Relaxed point defects in SrSiO3 (P-1)

Each is one defect in a periodic cell, named by the atoms that it adds and removes. Nearby atoms may have rearranged, and its site needn't be the most stable one. Unless it was free, the lattice is the bulk crystal's, which may come from another functional.

One interstitial H atom (HO36Si12Sr12, net moment 1 μB), relaxed in r2SCAN with the lattice free:
61
Lattice="5.2144 -6.7313 0.0031 0.6454 3.5291 -9.1104 19.134 -6.7161 -0.0077" pbc="T T T"
Sr 10.704 -4.884 -9.073
Si 23.544 -8.3 -8.938
Si 11.383 -1.573 -8.934
O 13.12 -5.69 -8.599
O 20.076 -5.69 -8.618
O 8.322 -4.043 -8.362
O 15.295 -4.029 -8.384
O 5.054 -2.728 -7.873
O 12.048 -2.696 -7.867
O 3.5 -0.648 -7.865
O 10.497 -0.613 -7.868
O 19.5 -8.425 -6.772
O 17.361 -5.493 -6.758
O 10.381 -5.586 -6.707
O 7.238 -1.682 -6.743
Si 16.323 -6.686 -6.481
Si 5.825 -2.39 -6.432
Si 12.851 -2.356 -6.448
Si 4.087 -0.017 -6.448
Sr 12.728 -6.07 -6.044
Sr 19.67 -6.083 -6.047
Sr 15.735 -3.58 -5.967
Sr 8.68 -3.655 -5.932
O 17.123 -7.924 -5.708
O 4.798 -1.314 -5.678
O 15.182 -6.1 -5.499
O 6.055 -3.697 -5.538
O 13.04 -3.656 -5.536
O 2.944 0.563 -5.48
H 9.463 -1.289 -5.139
O 22.047 -10.491 -3.652
O 11.967 -6.27 -3.601
O 18.934 -6.226 -3.594
O 9.835 -3.801 -3.636
O 20.176 -8.622 -3.457
O 7.892 -1.988 -3.412
Sr 9.286 -6.314 -3.173
Sr 16.308 -6.27 -3.197
Sr 12.263 -3.854 -3.105
Sr 5.33 -3.839 -3.083
Si 20.9 -9.913 -2.687
Si 12.153 -7.565 -2.681
Si 19.152 -7.54 -2.707
Si 8.696 -3.235 -2.656
O 17.728 -8.238 -2.414
O 7.646 -4.42 -2.375
O 14.611 -4.35 -2.429
O 5.503 -1.495 -2.361
O 14.514 -9.299 -1.265
O 21.485 -9.279 -1.273
O 12.951 -7.221 -1.26
O 19.914 -7.209 -1.261
O 16.665 -5.883 -0.779
O 9.7 -5.896 -0.74
O 4.913 -4.242 -0.514
O 11.878 -4.237 -0.541
Si 13.618 -8.35 -0.199
Si 1.441 -1.629 -0.198
Sr 14.285 -5.041 -0.064
Sr 17.034 -8.398 -0.016
Sr 7.313 -5.06 -0.015

One interstitial Zn atom (O54Si18Sr18Zn), relaxed in r2SCAN with the lattice free:
91
Lattice="-8.7565 -6.8155 0.032 -5.8896 3.2052 9.1596 -18.0711 9.9147 9.2036" pbc="T T T"
O -9.51 -6.284 1.256
O -9.313 -2.225 2.327
O -5.557 1.442 2.393
Si -10.338 -3.427 2.594
Si -6.985 0.742 2.672
Sr -13.971 -3.013 3.096
Sr -10.985 -0.4 3.173
O -8.018 1.805 3.437
O -6.787 -0.594 3.54
O -11.474 -2.867 3.588
Zn -2.923 1.574 4.528
O -14.781 -3.253 5.549
O -16.951 -0.701 5.536
O -9.905 -0.548 5.497
O -13.08 3.636 5.553
O -11.801 1.274 5.683
O -5.161 0.966 5.801
Sr -14.494 -0.798 6.046
Sr -7.497 -0.637 6.023
Sr -8.787 3.637 5.986
Si -12.859 2.321 6.433
Si -18.087 -0.084 6.498
Si -11.069 0.001 6.459
Si -5.944 2.281 6.475
O -12.117 -1.19 6.727
O -14.26 1.573 6.714
O -10.435 5.591 6.745
O -7.424 1.73 6.816
O -17.471 0.556 7.9
O -10.492 0.622 7.877
O -12.12 2.649 7.894
O -15.833 7.15 7.935
O -19.069 2.597 7.956
O -15.319 3.953 8.405
O -8.373 4.087 8.43
O -22.275 3.905 8.463
O -14.874 -1.155 8.585
O -13.175 5.663 8.627
O -20.14 5.618 8.672
Si -11.429 1.523 8.942
Si -18.374 1.469 8.994
Si -16.635 8.19 8.985
Sr -12.471 -1.966 9.082
Sr -14.927 1.468 9.125
Sr -10.772 4.845 9.124
Sr -21.909 1.392 9.202
Sr -17.753 4.771 9.201
Sr -20.208 8.204 9.245
Si -16.043 -1.951 9.341
Si -14.306 4.769 9.333
Si -21.251 4.715 9.386
O -19.505 0.574 9.7
O -12.54 0.62 9.655
O -17.805 7.394 9.74
O -24.307 2.152 9.897
O -17.362 2.284 9.923
O -10.404 2.332 9.865
O -16.843 -0.908 10.39
O -20.558 3.589 10.433
O -13.611 3.641 10.371
O -15.209 5.683 10.427
O -22.188 5.614 10.451
O -25.253 4.509 11.51
O -22.245 0.647 11.581
O -18.418 4.666 11.613
O -20.562 7.426 11.599
Si -14.593 6.323 11.829
Si -19.82 3.917 11.894
Si -26.733 3.958 11.851
Si -21.61 6.235 11.869
Sr -23.891 2.602 12.341
Sr -25.183 6.876 12.305
Sr -18.185 7.037 12.28
Sr -22.332 9.224 12.33
O -27.515 5.276 12.523
O -20.879 4.962 12.644
O -19.597 2.602 12.774
O -22.775 6.784 12.83
O -15.728 6.94 12.791
O -17.898 9.493 12.776
O -21.204 9.1 14.741
O -25.893 6.833 14.788
O -24.66 4.434 14.89
Sr -21.695 6.639 15.155
Sr -28.419 6.927 15.204
Sr -18.711 9.252 15.228
Si -25.694 5.497 15.655
Si -22.339 9.668 15.731
O -27.122 4.796 15.932
O -23.367 8.468 16.001
O -23.168 12.525 17.07

One interstitial N atom (NO54Si18Sr18, net moment 1 μB), relaxed in r2SCAN with the lattice free:
91
Lattice="-8.7788 -6.8066 -0.0259 -5.8319 3.1853 9.069 -18.0388 9.8787 9.0113" pbc="T T T"
O -9.444 -2.428 2.358
O -5.527 1.487 2.358
Si -10.515 -3.596 2.63
Si -6.959 0.811 2.651
Sr -14.076 -2.965 3.032
Sr -4.113 -0.466 3.128
Sr -11.152 -0.494 3.156
O -7.965 1.922 3.383
O -6.785 -0.513 3.524
O -11.661 -3.023 3.596
O -16.904 -0.688 5.423
O -9.915 -0.692 5.42
O -12.985 3.564 5.37
O -14.823 -3.153 5.468
O -11.792 1.159 5.584
O -4.826 1.244 5.621
Sr -8.682 3.611 5.883
Sr -14.477 -0.755 5.962
Sr -7.492 -0.697 5.964
Sr -12.767 5.962 6.029
Si -12.795 2.285 6.311
Si -18.054 -0.11 6.385
Si -11.058 -0.104 6.384
Si -5.823 2.337 6.379
O -14.213 1.591 6.64
O -12.135 -1.271 6.656
O -7.256 1.65 6.675
O -10.355 5.529 6.655
O -12.011 2.657 7.739
O -15.648 7.312 7.713
O -17.486 0.508 7.817
O -10.475 0.56 7.782
O -19.075 2.575 7.813
N -14.849 4.318 7.877
O -15.861 3.485 8.167
O -22.284 3.923 8.238
O -8.253 3.989 8.324
O -14.864 -1.169 8.54
O -20.142 5.622 8.452
O -12.874 5.816 8.649
Si -11.377 1.533 8.824
Si -16.56 8.225 8.799
Si -18.387 1.46 8.88
Sr -12.464 -1.948 9.021
Sr -14.973 1.321 9.045
Sr -17.84 4.78 8.969
Sr -10.574 4.877 9.048
Sr -20.142 8.175 9.002
Sr -21.862 1.488 9.058
Si -16.01 -2.036 9.246
Si -21.274 4.742 9.163
Si -14.035 4.943 9.273
O -12.531 0.67 9.532
O -17.711 7.341 9.486
O -19.52 0.589 9.591
O -24.332 2.216 9.73
O -10.34 2.32 9.756
O -17.404 2.232 9.862
O -20.581 3.634 10.232
O -22.19 5.672 10.215
O -16.92 -1.075 10.291
O -27.578 3.537 10.266
O -13.548 3.694 10.251
O -15.081 5.774 10.258
O -20.483 7.462 11.347
O -22.253 0.776 11.431
O -25.377 4.594 11.369
O -18.417 4.664 11.404
Si -21.587 6.324 11.607
Si -26.8 3.904 11.699
Si -19.838 3.961 11.694
Si -14.534 6.401 11.701
Sr -25.144 6.954 12.046
Sr -18.113 7.019 12.047
Sr -23.946 2.66 12.201
O -27.805 5.017 12.427
O -20.888 5.041 12.418
O -19.629 2.649 12.585
O -22.733 6.929 12.552
O -17.801 9.413 12.635
O -15.699 6.944 12.656
O -20.99 9.291 14.368
O -25.837 6.753 14.522
O -24.584 4.371 14.674
Sr -21.521 6.678 14.767
Sr -28.491 6.676 14.875
Si -25.634 5.436 15.411
Si -22.104 9.837 15.389
O -27.058 4.728 15.684
O -23.187 8.687 15.687
O -23.082 12.548 16.827

One interstitial Fe atom (FeO54Si18Sr18, net moment 2 μB), relaxed in r2SCAN with the lattice free:
91
Lattice="-8.7353 -6.7498 -0.0293 -5.8658 3.2442 9.1282 -18.0892 9.9805 9.1337" pbc="T T T"
O -0.849 0.455 1.228
O -9.493 -2.399 2.328
O -5.553 1.515 2.388
Si -10.551 -3.578 2.627
Si -6.978 0.83 2.697
Sr -7.179 -2.813 2.935
Sr -14.093 -2.886 3.069
Sr -11.084 -0.474 3.143
Sr -4.102 -0.413 3.164
O -7.989 1.925 3.443
O -11.67 -2.988 3.615
O -6.755 -0.481 3.59
O -14.859 -3.01 5.513
O -16.997 -0.656 5.481
O -9.949 -0.583 5.462
O -12.996 3.726 5.525
O -11.779 1.323 5.657
O -4.854 1.367 5.67
Sr -8.795 3.615 5.946
Sr -7.516 -0.65 6.028
Sr -14.551 -0.59 5.974
Sr -15.568 3.77 6.014
Si -11.088 0.015 6.425
Si -12.781 2.414 6.418
Si -5.891 2.431 6.431
Si -18.106 -0.057 6.467
O -12.189 -1.132 6.677
O -14.201 1.728 6.745
O -7.3 1.706 6.735
O -10.47 5.558 6.757
O -10.502 0.639 7.849
O -11.996 2.758 7.847
O -15.734 7.459 7.85
O -17.548 0.614 7.864
O -19.107 2.717 7.861
O -5.117 2.764 7.872
O -15.342 4.039 8.431
O -8.398 4.047 8.368
O -22.321 4.064 8.373
O -14.967 -1.031 8.566
O -20.129 5.71 8.577
O -13.183 5.71 8.593
Si -18.442 1.581 8.919
Si -11.403 1.593 8.908
Si -16.664 8.364 8.924
Sr -12.526 -1.825 9.039
Sr -21.995 1.522 9.128
Sr -15.037 1.513 9.079
Sr -17.718 4.897 9.051
Sr -10.78 4.899 9.107
Sr -20.217 8.273 9.144
Si -16.106 -1.91 9.272
Si -21.271 4.843 9.292
Si -14.303 4.845 9.338
O -19.589 0.72 9.628
O -12.585 0.738 9.57
O -17.795 7.471 9.621
O -24.377 2.406 9.833
O -17.399 2.363 9.837
O -10.399 2.354 9.89
O -20.588 3.721 10.348
O -17.013 -0.979 10.35
O -13.617 3.723 10.392
O -22.137 5.806 10.368
O -15.198 5.796 10.394
O -18.325 4.711 11.438
O -25.481 4.779 11.408
O -22.301 0.873 11.503
O -20.569 7.673 11.551
Si -26.872 4.047 11.751
Si -19.763 4.053 11.756
Si -21.542 6.414 11.778
Si -14.621 6.44 11.805
Sr -23.987 2.789 12.242
Sr -18.191 7.068 12.191
O -27.892 5.123 12.521
O -20.67 5.219 12.512
O -19.58 2.757 12.677
O -17.879 9.496 12.679
O -22.726 6.912 12.778
O -15.776 6.996 12.77
Fe -23.567 5.537 13.79
O -26.04 6.943 14.649
O -21.037 9.518 14.588
O -24.784 4.47 14.82
Sr -28.634 6.887 15.062
Sr -18.612 9.383 15.127
Si -25.769 5.662 15.568
Si -22.189 10.073 15.563
O -23.237 8.887 15.838
O -27.175 4.94 15.872

One interstitial B atom (BO54Si18Sr18, net moment 1 μB), relaxed in r2SCAN with the lattice free:
91
Lattice="-8.6566 -6.7232 0.0527 -5.9234 3.2623 9.1821 -18.0767 10.0222 9.3138" pbc="T T T"
O -4.367 -1.176 0.961
O -9.345 -6.201 1.182
O -9.362 -2.427 2.47
O -5.597 1.567 2.457
Si -10.456 -3.569 2.688
Si -7.038 0.898 2.794
Sr -10.885 -0.409 3.236
Sr -3.587 0.519 3.435
O -8.019 2.07 3.469
O -11.638 -3.061 3.651
O -7.006 -0.376 3.739
O -14.732 -2.966 5.59
O -9.978 -0.579 5.587
O -16.895 -0.52 5.636
O -4.801 1.372 5.715
O -12.947 3.753 5.722
O -11.777 1.339 5.878
Sr -8.784 3.693 5.925
Sr -7.579 -0.646 6.129
Sr -14.478 -0.538 6.118
Si -5.884 2.443 6.424
Si -18.04 0.023 6.621
Si -11.106 -0.008 6.574
Si -12.755 2.453 6.628
O -7.303 1.729 6.696
O -12.188 -1.166 6.821
O -14.196 1.792 6.921
O -10.398 5.535 6.868
O -5.18 2.757 7.902
O -10.517 0.552 8.025
O -17.454 0.702 8.012
O -19.017 2.773 8.006
O -11.936 2.727 8.093
O -15.726 7.483 8.066
O -8.429 4.03 8.424
O -22.15 3.961 8.456
O -15.36 4.107 8.497
O -14.963 -0.936 8.623
O -13.158 5.717 8.682
O -20.205 5.832 8.916
Si -11.39 1.487 9.085
Si -18.372 1.638 9.068
Si -16.655 8.412 9.116
Sr -12.567 -1.828 9.192
Sr -17.702 4.935 9.24
Sr -10.803 4.962 9.204
Sr -21.973 1.533 9.271
Sr -14.98 1.578 9.27
Si -16.046 -1.854 9.357
Si -14.328 4.909 9.421
Si -21.253 4.764 9.499
O -12.587 0.71 9.776
O -19.525 0.758 9.752
O -17.788 7.512 9.8
O -17.346 2.397 10.029
O -24.317 2.515 10.097
O -15.195 5.933 10.435
O -16.974 -0.961 10.461
O -20.38 3.726 10.496
O -13.707 3.793 10.518
O -22.408 5.281 10.622
B -21.764 8.106 11.483
O -18.147 4.779 11.643
O -22.278 1.053 11.685
O -25.416 4.951 11.726
O -20.512 8.645 11.736
Si -19.631 4.202 11.906
Si -14.697 6.6 11.874
Si -26.76 4.126 11.992
Si -21.969 6.191 11.956
Sr -19.977 0.559 12.313
Sr -18.304 7.208 12.344
O -20.478 5.54 12.422
Sr -23.818 3.156 12.504
Sr -24.999 7.236 12.509
O -27.914 5.088 12.754
O -15.858 7.133 12.837
O -17.814 9.566 12.839
O -19.559 2.95 12.908
O -22.926 5.885 13.206
O -25.932 6.978 14.866
O -21.021 9.537 14.911
O -24.817 4.495 15.06
Sr -21.578 6.99 15.183
Sr -28.598 6.934 15.305
Sr -18.573 9.418 15.275
Si -25.745 5.673 15.771
Si -22.205 10.084 15.843
O -27.183 5.008 16.075
O -23.294 8.932 16.071
Sr -25.969 11.639 18.441

One interstitial C atom (CO54Si18Sr18, net moment 2 μB), relaxed in r2SCAN with the lattice free:
91
Lattice="-8.7669 -6.7819 -0.015 -5.868 3.215 9.0813 -18.0942 9.9296 9.0736" pbc="T T T"
O -9.347 -6.224 1.146
O -9.488 -2.396 2.341
O -5.614 1.461 2.318
Si -10.497 -3.618 2.626
Si -7.049 0.798 2.649
Sr -14.06 -2.992 3.026
Sr -7.175 -2.903 3.047
Sr -11.158 -0.515 3.147
Sr -4.276 -0.423 3.224
O -7.994 1.927 3.415
O -11.649 -3.084 3.61
O -6.842 -0.501 3.562
O -16.94 -0.619 5.446
O -9.971 -0.629 5.426
O -14.82 -3.102 5.469
O -13.017 3.654 5.459
O -11.848 1.227 5.629
O -4.836 1.259 5.623
Sr -14.513 -0.665 5.95
Sr -8.68 3.669 5.903
Sr -7.567 -0.676 6.009
Si -11.112 -0.055 6.4
Si -18.095 -0.038 6.4
Si -12.828 2.354 6.372
Si -5.841 2.365 6.372
O -12.185 -1.225 6.652
O -14.266 1.692 6.685
O -7.27 1.677 6.676
O -10.394 5.57 6.689
O -17.502 0.618 7.802
O -10.528 0.576 7.815
O -19.109 2.662 7.811
O -12.041 2.686 7.807
O -15.732 7.348 7.808
O -22.352 3.922 8.279
O -15.406 4.04 8.34
O -8.301 4.009 8.341
O -14.953 -1.027 8.469
O -13.181 5.643 8.527
O -20.249 5.662 8.556
Si -18.435 1.531 8.864
Si -11.421 1.534 8.876
Si -16.642 8.285 8.873
Sr -12.545 -1.903 9.014
Sr -21.987 1.416 9.038
Sr -17.833 4.836 9.041
Sr -10.741 4.843 9.019
Sr -15.013 1.498 9.064
Si -16.029 -1.945 9.222
Si -21.355 4.722 9.234
Si -14.349 4.82 9.251
O -19.563 0.624 9.549
O -17.799 7.405 9.55
O -12.595 0.689 9.562
O -24.388 2.281 9.806
O -17.432 2.34 9.812
O -10.388 2.296 9.831
O -16.956 -1.056 10.309
O -20.617 3.602 10.254
O -13.718 3.671 10.316
O -22.355 5.536 10.337
O -15.197 5.805 10.33
O -22.239 0.801 11.416
O -25.318 4.712 11.418
O -18.519 4.714 11.483
C -20.506 7.314 11.545
O -20.195 8.551 11.61
Si -19.901 3.919 11.726
Si -26.735 3.988 11.698
Si -14.558 6.439 11.722
Si -21.815 6.118 11.784
Sr -17.978 7.053 12.125
Sr -23.853 2.804 12.2
O -27.766 5.072 12.447
O -21.093 4.807 12.505
O -19.6 2.604 12.588
O -17.69 9.478 12.618
O -22.889 6.803 12.75
O -15.656 7.041 12.723
O -21.073 9.307 14.537
O -25.965 6.852 14.568
O -24.703 4.452 14.707
Sr -28.601 6.771 14.957
Sr -21.578 6.835 14.989
Sr -18.607 9.283 14.997
Si -25.732 5.534 15.445
Si -22.207 9.909 15.5
O -27.152 4.822 15.734
O -23.306 8.763 15.766
O -23.159 12.629 16.881
Sr -26.066 11.471 18.121
